Relaxed structures from a DFT study of interstitial Cr at the perfect screw dislocation in Si (Fd-3m)

They can include metastable forms and reference structures, such as a clean host or a free molecule. Learned potentials proposed many of the starting structures, and made any amorphous part.

The host after the guest has left (Si576), relaxed in r2SCAN:
576
Lattice="20.3435 -18.8596 1.9249 19.8426 18.8596 -1.9245 0 0 15.3992" pbc="T T T"
Si 28.897 9.821 -0.964
Si 13.295 8.964 -0.658
Si 26.662 9.083 -0.744
Si 24.427 5.976 -0.575
Si 13.287 6.608 -0.612
Si 24.418 13.013 -0.576
Si 17.769 5.88 -0.463
Si 19.986 6.689 -0.465
Si 19.98 9.045 -0.492
Si 15.513 9.774 -0.533
Si 22.201 9.85 -0.543
Si 15.512 12.133 -0.487
Si 22.195 12.208 -0.482
Si 17.73 12.938 -0.428
Si 17.792 3.526 -0.341
Si 17.713 15.294 -0.296
Si 19.921 16.111 -0.285
Si 39.059 0.393 0.021
Si 19.854 18.462 -0.038
Si 5.6 0.446 0.081
Si 28.742 0.54 0.232
Si 13.502 -2.811 0.339
Si 5.491 2.79 0.359
Si 34.525 3.475 0.39
Si 26.538 -2.531 0.528
Si 32.305 2.656 0.508
Si 11.319 -3.699 0.631
Si 7.723 3.51 0.611
Si 11.31 -6.018 0.708
Si 7.719 5.884 0.712
Si 30.024 6.681 0.836
Si 30.029 9.038 0.913
Si 29.132 -8.974 1.004
Si 9.059 -6.681 1.037
Si 29.121 -6.577 1.018
Si 9.946 8.994 1.009
Si 9.94 6.636 1.065
Si 27.757 3.702 1.214
Si 27.772 6.018 1.152
Si 12.176 9.755 1.229
Si 25.551 9.855 1.232
Si 31.366 -5.892 1.266
Si 12.208 2.676 1.349
Si 25.549 12.219 1.299
Si 31.282 -3.526 1.403
Si 6.766 -2.66 1.375
Si 25.524 2.927 1.441
Si 14.416 5.843 1.356
Si 16.638 6.648 1.44
Si 23.325 6.72 1.385
Si 16.634 9.004 1.405
Si 23.322 9.075 1.367
Si 18.853 9.811 1.436
Si 14.399 12.916 1.431
Si 4.549 -3.483 1.502
Si 14.428 3.485 1.487
Si 21.106 5.916 1.467
Si 18.846 12.166 1.489
Si 21.062 12.973 1.469
Si 33.535 -2.792 1.606
Si 10.285 -0.548 1.595
Si 18.913 2.744 1.616
Si 21.123 3.561 1.58
Si 21.033 15.327 1.612
Si 25.404 0.617 1.68
Si 33.46 -0.445 1.844
Si 23.289 -0.344 1.824
Si 16.774 -0.426 1.931
Si 2.2 0.421 1.909
Si 12.406 0.352 1.872
Si 18.977 0.394 1.867
Si 35.692 0.365 1.93
Si 6.678 -0.336 2.028
Si 21.141 -3.537 2.118
Si 23.298 -2.709 2.084
Si 19.16 -16.114 2.184
Si 21.372 -15.297 2.203
Si 16.822 -2.779 2.156
Si 21.355 -12.941 2.331
Si 19.08 -6.7 2.321
Si 21.291 -5.884 2.327
Si 14.614 -3.585 2.272
Si 35.656 2.711 2.268
Si 4.364 3.576 2.285
Si 16.884 -12.217 2.369
Si 23.574 -12.136 2.41
Si 16.875 -9.859 2.416
Si 23.579 -9.776 2.44
Si 19.095 -9.055 2.372
Si 14.634 -5.939 2.407
Si 14.661 -13.021 2.459
Si 25.828 -6.609 2.539
Si 10.154 -2.772 2.501
Si 31.162 3.487 2.549
Si 12.42 -9.084 2.615
Si 25.804 -8.97 2.59
Si 12.42 -6.737 2.62
Si 8.817 2.869 2.659
Si 31.159 5.852 2.686
Si 28.815 0.552 2.751
Si 8.713 0.563 2.93
Si 28.899 9.833 2.894
Si 7.939 -5.863 3.03
Si 28.068 -5.894 3.019
Si 26.587 -2.506 2.976
Si 28.917 2.857 3.046
Si 11.069 5.84 3.064
Si 26.669 6.722 3.141
Si 26.668 9.079 3.136
Si 32.53 -6.753 3.171
Si 7.948 -3.495 3.151
Si 11.067 3.477 3.186
Si 13.293 6.628 3.245
Si 13.291 8.989 3.199
Si 24.44 5.955 3.313
Si 15.515 9.782 3.319
Si 22.195 9.846 3.309
Si 24.412 13.003 3.264
Si 26.682 -0.217 3.44
Si 24.452 3.604 3.419
Si 17.76 5.874 3.386
Si 19.979 6.684 3.386
Si 19.975 9.04 3.358
Si 15.513 12.138 3.366
Si 22.19 12.202 3.367
Si 17.728 12.946 3.426
Si 34.739 -3.586 3.483
Si 30.392 -2.814 3.496
Si 3.398 -2.714 3.484
Si 15.564 2.701 3.467
Si 22.243 2.785 3.524
Si 17.78 3.518 3.507
Si 36.946 -2.777 3.567
Si 17.705 15.302 3.562
Si 19.913 16.115 3.573
Si 3.243 -0.374 3.824
Si 20.094 -0.391 3.817
Si 36.879 -0.423 3.798
Si 15.602 0.359 3.81
Si 22.281 0.434 3.765
Si 39.086 0.393 3.842
Si 19.835 18.465 3.837
Si 24.6 -3.459 3.923
Si 13.378 -0.457 3.919
Si 5.408 0.439 3.899
Si 32.487 0.361 3.892
Si 28.283 -3.7 3.968
Si 22.498 -16.089 4.101
Si 18.033 -15.338 4.14
Si 17.934 -3.563 4.103
Si 20.136 -2.744 4.061
Si 17.972 -5.918 4.24
Si 13.488 -2.801 4.192
Si 30.368 -0.543 4.19
Si 5.475 2.797 4.212
Si 18.013 -12.98 4.273
Si 24.692 -12.931 4.336
Si 20.234 -12.17 4.264
Si 20.23 -9.811 4.299
Si 22.453 -9.001 4.343
Si 15.756 -6.722 4.32
Si 22.447 -6.638 4.28
Si 34.525 3.495 4.254
Si 13.545 -12.237 4.43
Si 15.761 -9.078 4.357
Si 24.67 -5.81 4.365
Si 11.257 -3.524 4.448
Si 32.303 2.689 4.393
Si 26.916 -12.159 4.517
Si 13.544 -9.884 4.494
Si 26.93 -9.807 4.536
Si 11.269 -5.898 4.546
Si 7.661 3.681 4.501
Si 7.678 5.999 4.584
Si 30.027 6.651 4.678
Si 30.025 9.015 4.756
Si 29.192 -9.174 4.854
Si 29.228 -6.86 4.862
Si 9.054 -6.664 4.897
Si 9.943 6.617 4.942
Si 9.968 8.958 4.911
Si 27.812 5.879 5.012
Si 31.453 -6.054 5.11
Si 27.83 3.499 5.094
Si 12.187 9.747 5.12
Si 25.535 9.877 5.08
Si 6.772 -2.693 5.196
Si 12.214 2.649 5.231
Si 14.414 5.831 5.207
Si 23.316 6.723 5.241
Si 23.315 9.078 5.22
Si 25.534 12.231 5.152
Si 31.618 -3.732 5.251
Si 4.551 -3.499 5.34
Si 25.607 2.745 5.305
Si 14.434 3.469 5.342
Si 21.099 5.915 5.317
Si 16.635 6.644 5.292
Si 16.633 9.003 5.257
Si 18.854 9.812 5.286
Si 18.849 12.169 5.34
Si 14.413 12.907 5.303
Si 21.067 12.98 5.319
Si 21.118 3.56 5.43
Si 33.738 -2.806 5.467
Si 25.716 0.377 5.534
Si 8.689 0.532 5.451
Si 18.906 2.745 5.462
Si 21.041 15.336 5.462
Si 6.571 -0.37 5.733
Si 16.776 -0.43 5.734
Si 23.473 -0.365 5.676
Si 33.679 -0.442 5.718
Si 18.965 0.392 5.693
Si 2.199 0.421 5.809
Si 35.84 0.375 5.784
Si 23.605 -2.707 5.93
Si 12.297 0.323 5.866
Si 19.17 -16.117 6.026
Si 21.381 -15.307 6.047
Si 21.354 -3.522 5.97
Si 16.816 -2.78 6.002
Si 14.608 -3.591 6.12
Si 35.685 2.714 6.111
Si 4.36 3.578 6.141
Si 21.359 -12.951 6.178
Si 16.891 -12.204 6.222
Si 19.109 -9.04 6.223
Si 19.102 -6.683 6.172
Si 14.632 -5.945 6.248
Si 21.324 -5.874 6.177
Si 14.669 -13.007 6.32
Si 23.579 -12.149 6.256
Si 16.887 -9.846 6.267
Si 23.575 -9.792 6.282
Si 12.412 -9.087 6.437
Si 25.803 -9.011 6.423
Si 12.411 -6.73 6.423
Si 25.816 -6.646 6.353
Si 28.276 -3.756 6.416
Si 8.824 2.752 6.369
Si 31.135 3.482 6.433
Si 10.159 -2.882 6.493
Si 31.143 5.852 6.547
Si 28.094 -6.056 6.71
Si 30.383 -0.618 6.709
Si 28.895 9.815 6.735
Si 10.265 -0.578 6.774
Si 7.92 -5.859 6.889
Si 11.054 5.822 6.93
Si 26.661 6.721 6.936
Si 7.913 -3.494 7.03
Si 28.927 2.744 7.05
Si 11.035 3.461 7.023
Si 26.661 9.071 6.954
Si 32.545 -6.761 7.083
Si 30.399 -2.936 7.052
Si 24.451 5.909 7.131
Si 13.289 6.598 7.099
Si 13.302 8.951 7.059
Si 24.414 13.016 7.125
Si 24.471 3.543 7.231
Si 17.765 5.883 7.238
Si 19.982 6.691 7.237
Si 19.976 9.048 7.211
Si 15.517 9.769 7.177
Si 22.196 9.857 7.16
Si 15.52 12.127 7.228
Si 22.191 12.214 7.222
Si 3.415 -2.714 7.328
Si 15.579 2.71 7.324
Si 17.734 12.939 7.282
Si 34.785 -3.6 7.39
Si 22.249 2.764 7.355
Si 17.788 3.529 7.359
Si 17.725 15.293 7.433
Si 19.928 16.114 7.431
Si 36.97 -2.777 7.458
Si 20.089 -0.4 7.634
Si 26.7 -0.417 7.596
Si 32.409 0.316 7.594
Si 15.728 0.368 7.647
Si 22.298 0.409 7.565
Si 3.372 -0.37 7.683
Si 13.564 -0.448 7.736
Si 36.883 -0.425 7.7
Si 39.069 0.397 7.718
Si 19.855 18.466 7.666
Si 5.597 0.447 7.782
Si 17.97 -3.56 7.925
Si 20.198 -2.751 7.868
Si 22.492 -16.085 7.962
Si 18.051 -15.328 7.986
Si 24.692 -3.51 7.962
Si 13.492 -2.808 8.039
Si 28.792 0.522 7.975
Si 18.022 -12.975 8.12
Si 20.24 -12.17 8.109
Si 20.233 -9.815 8.147
Si 22.451 -6.656 8.126
Si 17.973 -5.914 8.085
Si 26.936 -2.751 8.07
Si 5.488 2.791 8.06
Si 34.532 3.475 8.092
Si 24.693 -12.926 8.196
Si 15.759 -9.076 8.206
Si 22.455 -9.012 8.19
Si 15.753 -6.719 8.169
Si 24.677 -5.861 8.223
Si 32.314 2.648 8.214
Si 13.532 -12.226 8.283
Si 13.531 -9.861 8.341
Si 11.311 -3.701 8.331
Si 7.719 3.512 8.313
Si 26.908 -12.13 8.414
Si 26.917 -9.78 8.412
Si 11.307 -6.02 8.408
Si 7.715 5.886 8.418
Si 30.02 6.67 8.536
Si 30.026 9.03 8.611
Si 29.171 -9.107 8.704
Si 29.194 -6.765 8.693
Si 9.057 -6.686 8.736
Si 27.769 5.998 8.849
Si 9.934 6.633 8.796
Si 9.94 8.991 8.756
Si 27.76 3.676 8.912
Si 12.175 9.748 8.942
Si 25.551 9.851 8.926
Si 31.396 -5.937 8.961
Si 25.548 12.216 8.995
Si 31.423 -3.562 9.091
Si 6.76 -2.659 9.076
Si 12.204 2.678 9.062
Si 14.416 5.842 9.065
Si 16.636 6.649 9.144
Si 23.33 6.705 9.066
Si 16.633 9.005 9.115
Si 23.324 9.065 9.055
Si 18.852 9.813 9.14
Si 14.392 12.911 9.144
Si 4.543 -3.481 9.204
Si 25.579 2.769 9.166
Si 14.426 3.485 9.19
Si 21.109 5.907 9.158
Si 18.845 12.168 9.198
Si 21.06 12.98 9.173
Si 33.633 -2.807 9.3
Si 10.281 -0.547 9.293
Si 18.916 2.739 9.307
Si 21.129 3.55 9.267
Si 21.035 15.332 9.326
Si 25.516 0.396 9.438
Si 33.49 -0.459 9.541
Si 23.34 -0.383 9.545
Si 16.777 -0.429 9.622
Si 2.201 0.425 9.612
Si 12.4 0.353 9.575
Si 18.983 0.387 9.553
Si 35.71 0.365 9.629
Si 6.675 -0.334 9.729
Si 21.301 -3.536 9.838
Si 16.831 -2.783 9.831
Si 23.524 -2.725 9.836
Si 19.165 -16.112 9.883
Si 21.376 -15.297 9.903
Si 21.354 -12.942 10.031
Si 19.097 -6.694 10.018
Si 21.317 -5.888 10.023
Si 14.618 -3.588 9.957
Si 35.663 2.71 9.969
Si 4.366 3.584 9.987
Si 16.888 -12.214 10.069
Si 23.572 -12.139 10.108
Si 16.882 -9.856 10.114
Si 23.573 -9.781 10.137
Si 19.105 -9.051 10.07
Si 14.634 -5.942 10.103
Si 14.665 -13.021 10.159
Si 25.8 -6.621 10.216
Si 10.146 -2.772 10.198
Si 12.418 -9.088 10.313
Si 25.793 -8.977 10.286
Si 12.42 -6.74 10.319
Si 28.052 -3.5 10.273
Si 31.157 3.482 10.251
Si 8.816 2.872 10.36
Si 31.156 5.848 10.387
Si 28.036 -5.866 10.484
Si 28.798 0.554 10.497
Si 8.711 0.565 10.629
Si 28.897 9.831 10.59
Si 7.937 -5.865 10.728
Si 7.943 -3.496 10.848
Si 28.907 2.863 10.76
Si 11.063 5.852 10.786
Si 26.666 6.719 10.831
Si 26.667 9.076 10.83
Si 32.525 -6.762 10.886
Si 11.063 3.483 10.9
Si 13.285 8.994 10.912
Si 30.251 -2.792 10.985
Si 24.441 5.938 10.986
Si 13.29 6.633 10.953
Si 15.51 9.784 11.028
Si 22.197 9.847 10.996
Si 24.415 13.003 10.961
Si 24.451 3.583 11.077
Si 17.762 5.871 11.082
Si 19.981 6.682 11.076
Si 19.978 9.038 11.054
Si 15.502 12.141 11.078
Si 22.194 12.202 11.062
Si 17.72 12.948 11.133
Si 34.721 -3.593 11.224
Si 3.4 -2.71 11.191
Si 15.565 2.698 11.163
Si 22.239 2.776 11.21
Si 17.78 3.515 11.198
Si 36.931 -2.781 11.294
Si 17.69 15.304 11.282
Si 19.903 16.116 11.285
Si 26.75 -0.346 11.35
Si 3.244 -0.37 11.527
Si 20.086 -0.397 11.503
Si 36.878 -0.426 11.506
Si 15.599 0.355 11.5
Si 22.274 0.425 11.45
Si 39.085 0.392 11.547
Si 19.833 18.466 11.543
Si 13.376 -0.462 11.614
Si 5.408 0.445 11.601
Si 32.497 0.354 11.577
Si 20.134 -2.751 11.713
Si 22.5 -16.084 11.803
Si 18.037 -15.338 11.841
Si 17.931 -3.569 11.77
Si 30.376 -0.556 11.845
Si 17.975 -5.922 11.933
Si 24.632 -3.481 11.855
Si 13.483 -2.805 11.877
Si 5.477 2.804 11.913
Si 18.013 -12.982 11.974
Si 24.693 -12.921 12.038
Si 20.233 -12.173 11.964
Si 20.227 -9.816 12.001
Si 22.449 -9.009 12.046
Si 15.758 -6.725 12.016
Si 22.442 -6.65 11.983
Si 34.522 3.49 11.952
Si 13.543 -12.24 12.129
Si 15.761 -9.081 12.054
Si 24.664 -5.84 12.088
Si 11.253 -3.525 12.139
Si 26.848 -2.658 12.068
Si 32.299 2.683 12.089
Si 26.915 -12.14 12.219
Si 13.543 -9.886 12.192
Si 26.915 -9.783 12.237
Si 11.267 -5.899 12.242
Si 7.663 3.692 12.2
Si 7.676 6.012 12.281
Si 30.023 6.657 12.376
Si 29.137 -9.022 12.53
Si 29.136 -6.653 12.508
Si 30.023 9.02 12.454
Si 9.053 -6.665 12.594
Si 9.92 6.693 12.633
Si 9.919 9.066 12.596
Si 27.806 5.895 12.711
Si 31.399 -6.019 12.787
Si 27.806 3.522 12.795
Si 12.162 9.784 12.813
Si 25.537 9.878 12.775
Si 25.537 12.23 12.849
Si 31.371 -3.701 12.892
Si 6.777 -2.691 12.896
Si 12.219 2.642 12.929
Si 14.418 5.829 12.906
Si 23.311 6.732 12.911
Si 23.315 9.083 12.904
Si 4.559 -3.499 13.04
Si 25.559 2.829 13.009
Si 14.438 3.467 13.04
Si 21.098 5.918 13.007
Si 16.64 6.641 12.99
Si 16.637 9 12.955
Si 18.858 9.809 12.983
Si 18.852 12.166 13.037
Si 14.377 12.924 12.999
Si 21.071 12.976 13.015
Si 33.569 -2.809 13.14
Si 8.692 0.535 13.149
Si 21.109 3.564 13.113
Si 25.633 0.495 13.246
Si 18.9 2.745 13.152
Si 21.049 15.333 13.159
Si 6.574 -0.368 13.432
Si 16.764 -0.432 13.424
Si 23.419 -0.352 13.381
Si 33.654 -0.448 13.42
Si 18.949 0.393 13.376
Si 2.198 0.423 13.512
Si 35.823 0.364 13.486
Si 12.301 0.318 13.565
Si 19.17 -16.117 13.729
Si 21.382 -15.306 13.749
Si 21.214 -3.531 13.672
Si 16.797 -2.783 13.671
Si 23.401 -2.703 13.656
Si 14.597 -3.595 13.803
Si 35.676 2.706 13.81
Si 4.363 3.584 13.843
Si 21.359 -12.95 13.88
Si 16.886 -12.209 13.922
Si 19.101 -9.048 13.924
Si 19.091 -6.693 13.874
Si 14.63 -5.948 13.943
Si 21.309 -5.882 13.88
Si 14.665 -13.012 14.02
Si 23.578 -12.144 13.96
Si 16.88 -9.852 13.967
Si 23.57 -9.787 13.99
Si 12.41 -9.087 14.135
Si 25.795 -9.002 14.137
Si 12.409 -6.73 14.119
Si 25.784 -6.638 14.071
Si 8.826 2.755 14.063
Si 31.123 3.486 14.126
Si 10.165 -2.882 14.192
Si 31.138 5.856 14.244
Si 27.933 -3.455 14.271
Si 27.991 -5.827 14.375
Si 30.349 -0.577 14.366
Si 10.267 -0.578 14.473
Si 7.922 -5.858 14.587
Si 11.052 5.838 14.6
Si 26.658 6.736 14.638
Si 7.92 -3.494 14.728
Si 30.203 -2.87 14.741
Si 28.906 2.767 14.741
Si 11.036 3.472 14.706
Si 32.498 -6.72 14.773
Si 24.418 3.638 14.912
Si 3.421 -2.715 15.026
Si 15.583 2.707 15.023
Si 34.675 -3.582 15.071
Si 22.221 2.792 15.052
Si 36.898 -2.777 15.151
Si 20.044 -0.388 15.329
Si 26.572 -0.256 15.285
Si 32.38 0.327 15.286
Si 15.732 0.365 15.347
Si 22.243 0.44 15.256
Si 13.569 -0.453 15.434
Si 3.375 -0.371 15.382
Si 36.867 -0.426 15.403
Si 17.891 -3.563 15.618
Si 24.444 -3.492 15.629
Si 20.078 -2.742 15.556
Si 22.494 -16.083 15.664
Si 18.044 -15.334 15.686
Si 18.017 -12.98 15.821
Si 20.235 -12.173 15.81
Si 20.226 -9.818 15.85
Si 22.439 -6.654 15.841
Si 17.959 -5.918 15.784
Si 24.697 -12.918 15.898
Si 15.753 -9.08 15.906
Si 22.446 -9.01 15.897
Si 15.743 -6.724 15.868
Si 24.659 -5.836 15.942
Si 13.528 -12.227 15.982
Si 13.526 -9.863 16.04
Si 26.914 -12.119 16.116
Si 26.919 -9.766 16.113
